Relaxed structures: Pnma Bi2S3(100) on Cmc21 Bi2GeO5(110)

2 cells of Bi2S3(100) on 2 of Bi2GeO5(110), with [010] along [1-10]; the film is strained by +4.1% and −3.5% in the plane and +0.0% along its normal. The learned potential PET-MAD placed the film on the substrate, for up to three pairs of terminations. DFT then relaxed up to 6 Å on each side of the interface, with the rest of the substrate held and the rest of the film rigid, and the same atoms of each slab alone.

The interface (64 Bi, 16 Ge, 80 O and 48 S atoms), relaxed in r2SCAN+rVV10:
208
Lattice="0 8.3015 0 -10.712 0 0 0 0 57.6" pbc="T T F"
Bi -5.737 4.072 6.875
Bi -0.381 4.072 6.875
O -7.236 5.552 7.249
O -1.88 5.552 7.249
O -6.925 2.497 7.458
O -1.569 2.497 7.458
O -10.011 3.326 8.486
O -4.655 3.326 8.486
Ge -7.722 6.582 8.562
Ge -2.366 6.582 8.562
O -7.523 8.277 8.556
O -2.167 8.277 8.556
Bi -5.618 1.25 8.679
Bi -0.262 1.25 8.679
O -9.46 6.256 8.867
O -4.104 6.256 8.867
Bi -8.236 3.513 9.951
Bi -2.881 3.513 9.951
O -6.805 5.916 9.96
O -1.449 5.916 9.96
Ge -10.435 6.038 10.359
Ge -5.079 6.038 10.359
O -6.565 1.88 10.477
O -1.209 1.88 10.477
O -9.26 1.786 10.674
O -3.904 1.786 10.674
O -9.917 4.546 11.052
O -4.561 4.546 11.052
O -10.255 7.396 11.409
O -4.899 7.396 11.409
Bi -8.047 0.076 11.543
Bi -2.691 0.076 11.543
Bi -5.362 2.529 12.221
Bi -0.006 2.529 12.221
O -7.582 3.69 12.255
O -2.226 3.69 12.255
O -6.573 0.833 13.113
O -1.217 0.833 13.113
O -9.251 0.799 13.212
O -3.895 0.799 13.212
O -7.582 6.559 13.259
O -2.226 6.559 13.259
Ge -7.868 4.867 13.492
Ge -2.512 4.867 13.492
Bi -10.695 7.514 13.9
Bi -5.339 7.514 13.9
O -9.58 4.69 13.997
O -4.224 4.69 13.997
O -6.902 4.366 14.925
O -1.546 4.366 14.925
Bi -8.017 1.542 15.022
Bi -2.661 1.542 15.022
Ge -10.546 4.189 15.431
Ge -5.19 4.189 15.431
O -10.26 2.497 15.664
O -4.904 2.497 15.664
O -6.573 8.257 15.711
O -1.217 8.257 15.711
O -9.251 8.222 15.809
O -3.895 8.222 15.809
O -10.26 5.366 16.668
O -4.904 5.366 16.668
Bi -8.017 6.513 16.762
Bi -2.661 6.513 16.762
Bi -10.695 0.732 17.337
Bi -5.339 0.732 17.337
O -7.582 1.878 17.43
O -2.226 1.878 17.43
O -6.573 7.324 18.289
O -1.217 7.324 18.289
O -7.582 4.748 18.435
O -2.226 4.748 18.435
O -9.251 7.289 18.388
O -3.895 7.289 18.388
Ge -7.868 3.056 18.668
Ge -2.512 3.056 18.668
Bi -10.695 5.703 19.076
Bi -5.339 5.703 19.076
O -9.58 2.879 19.173
O -4.224 2.879 19.173
O -6.902 2.554 20.101
O -1.546 2.554 20.101
Bi -8.017 8.032 20.198
Bi -2.661 8.032 20.198
Ge -10.546 2.378 20.606
Ge -5.19 2.378 20.606
O -10.26 0.685 20.84
O -4.904 0.685 20.84
O -6.573 6.446 20.887
O -1.217 6.446 20.887
O -9.251 6.411 20.985
O -3.895 6.411 20.985
O -10.232 3.595 21.801
O -4.853 3.566 21.814
Bi -8.075 4.71 21.909
Bi -2.631 4.735 21.878
Bi -5.338 7.175 22.554
Bi -0.001 7.184 22.551
O -7.538 8.126 22.715
O -2.248 8.147 22.758
O -7.364 2.703 23.019
O -1.875 2.674 23.161
O -6.528 5.454 23.442
O -1.173 5.478 23.396
O -3.848 5.307 23.614
Ge -7.805 1.203 23.733
O -9.191 5.49 23.692
Ge -2.334 1.158 23.877
Bi -5.454 3.673 24.093
O -9.512 1.069 24.194
Bi -0.218 3.756 24.214
O -3.991 1.292 24.524
O -6.84 1.103 25.233
O -1.285 0.938 25.323
Bi -7.879 6.122 25.268
O -5.195 7.117 25.434
O -7.281 4.046 25.5
Bi -3.007 5.826 25.533
O -1.781 4.072 25.627
Ge -5.193 0.511 25.677
Ge -10.277 0.795 25.793
O -4.362 4.373 26.304
O -9.883 7.519 26.371
O -9.734 2.203 26.712
O -4.912 1.388 27.125
Bi -3.159 2.767 27.132
O -8.928 5.121 27.192
Bi -7.92 3.27 27.284
S -1.32 0.627 28.558
S -1.377 4.834 28.576
Bi -10.078 6.527 28.569
Bi -10.538 2.579 29.388
S -4.13 6.928 29.515
S -4.093 2.913 29.689
S -8.603 0.802 30.45
S -8.594 4.888 30.424
Bi -2.907 0.644 30.768
Bi -2.866 5.053 30.879
Bi -6.552 6.891 31.237
Bi -6.699 2.713 31.37
S -0.646 6.957 31.445
S -0.871 2.74 31.722
S -5.284 0.694 32.411
S -5.3 4.94 32.449
Bi -9.891 5.183 32.783
Bi -9.821 0.826 32.851
S -8.075 2.78 33.541
S -8.049 6.994 33.466
S -2.603 0.264 34.347
S -2.603 4.415 34.347
Bi -4.312 2.336 34.946
Bi -4.312 6.487 34.946
S -10.66 2.354 35.409
S -10.66 6.505 35.409
S -6.039 0.277 36.206
S -6.039 4.427 36.206
Bi -1.158 0.286 36.643
Bi -1.158 4.436 36.643
Bi -8.15 2.346 36.9
Bi -8.15 6.496 36.9
S -3.269 2.353 37.333
S -3.269 6.504 37.333
S -9.361 0.273 38.133
S -9.361 4.424 38.133
Bi -4.995 0.299 38.596
Bi -4.995 4.45 38.596
S -6.703 2.365 39.191
S -6.703 6.516 39.191
S -1.358 0.291 40.033
S -1.358 4.442 40.033
Bi -10.36 2.372 40.629
Bi -10.36 6.523 40.629
S -4.008 2.347 41.099
S -4.008 6.498 41.099
S -8.634 0.276 41.895
S -8.634 4.426 41.895
Bi -2.797 0.273 42.332
Bi -2.797 4.424 42.332
Bi -6.517 2.355 42.591
Bi -6.517 6.506 42.591
S -0.681 2.349 43.02
S -0.681 6.499 43.02
S -5.304 0.277 43.826
S -5.304 4.428 43.826
Bi -9.672 0.262 44.285
Bi -9.672 4.412 44.285
S -7.962 2.343 44.883
S -7.962 6.493 44.883
S -2.649 0.273 45.726
S -2.649 4.424 45.726
Bi -4.373 2.349 46.353
Bi -4.373 6.5 46.353
S -10.657 2.347 46.789
S -10.657 6.497 46.789
S -6.096 0.271 47.588
S -6.096 4.422 47.588
Bi -1.192 0.273 47.98
Bi -1.192 4.424 47.98
Bi -8.327 2.349 48.508
Bi -8.327 6.5 48.508
S -3.254 2.346 48.713
S -3.254 6.497 48.713
S -9.49 0.272 49.702
S -9.49 4.423 49.702
Bi -5.097 0.274 49.926
Bi -5.097 4.425 49.926
S -6.653 2.348 50.697
S -6.653 6.498 50.697

The strained slab of Pnma Bi2S3(100) alone (32 Bi and 48 S atoms), relaxed in r2SCAN+rVV10:
80
Lattice="0 8.3015 0 -10.712 0 0 0 0 35.84" pbc="T T F"
S -1.307 0.201 6.838
S -1.307 4.351 6.838
Bi -10.462 2.281 7.612
Bi -10.462 6.432 7.612
S -4.151 2.273 7.829
S -4.151 6.424 7.829
S -8.625 0.196 8.824
S -8.625 4.347 8.824
Bi -2.982 0.197 9.022
Bi -2.982 4.348 9.022
Bi -6.558 2.271 9.554
Bi -6.558 6.421 9.554
S -0.751 2.271 9.948
S -0.751 6.422 9.948
S -5.312 0.194 10.742
S -5.312 4.345 10.742
Bi -9.739 0.2 11.187
Bi -9.739 4.351 11.187
S -8.013 2.271 11.809
S -8.013 6.421 11.809
S -2.616 0.179 12.652
S -2.616 4.33 12.652
Bi -4.326 2.251 13.252
Bi -4.326 6.401 13.252
S -10.673 2.268 13.714
S -10.673 6.419 13.714
S -6.052 0.191 14.511
S -6.052 4.342 14.511
Bi -1.171 0.2 14.949
Bi -1.171 4.351 14.949
Bi -8.163 2.26 15.205
Bi -8.163 6.411 15.205
S -3.282 2.268 15.638
S -3.282 6.418 15.638
S -9.374 0.188 16.438
S -9.374 4.339 16.438
Bi -5.008 0.214 16.902
Bi -5.008 4.364 16.902
S -6.717 2.279 17.497
S -6.717 6.43 17.497
S -1.371 0.206 18.338
S -1.371 4.357 18.338
Bi -10.373 2.287 18.934
Bi -10.373 6.437 18.934
S -4.022 2.261 19.404
S -4.022 6.412 19.404
S -8.647 0.19 20.2
S -8.647 4.341 20.2
Bi -2.81 0.188 20.637
Bi -2.81 4.339 20.637
Bi -6.53 2.269 20.896
Bi -6.53 6.42 20.896
S -0.694 2.263 21.325
S -0.694 6.414 21.325
S -5.318 0.191 22.131
S -5.318 4.342 22.131
Bi -9.685 0.176 22.59
Bi -9.685 4.327 22.59
S -7.976 2.257 23.189
S -7.976 6.408 23.189
S -2.662 0.187 24.031
S -2.662 4.338 24.031
Bi -4.387 2.264 24.658
Bi -4.387 6.415 24.658
S -10.671 2.261 25.095
S -10.671 6.412 25.095
S -6.109 0.186 25.893
S -6.109 4.337 25.893
Bi -1.206 0.188 26.285
Bi -1.206 4.338 26.285
Bi -8.34 2.263 26.813
Bi -8.34 6.414 26.813
S -3.267 2.261 27.018
S -3.267 6.412 27.018
S -9.503 0.186 28.008
S -9.503 4.337 28.008
Bi -5.11 0.189 28.231
Bi -5.11 4.339 28.231
S -6.666 2.262 29.002
S -6.666 6.413 29.002
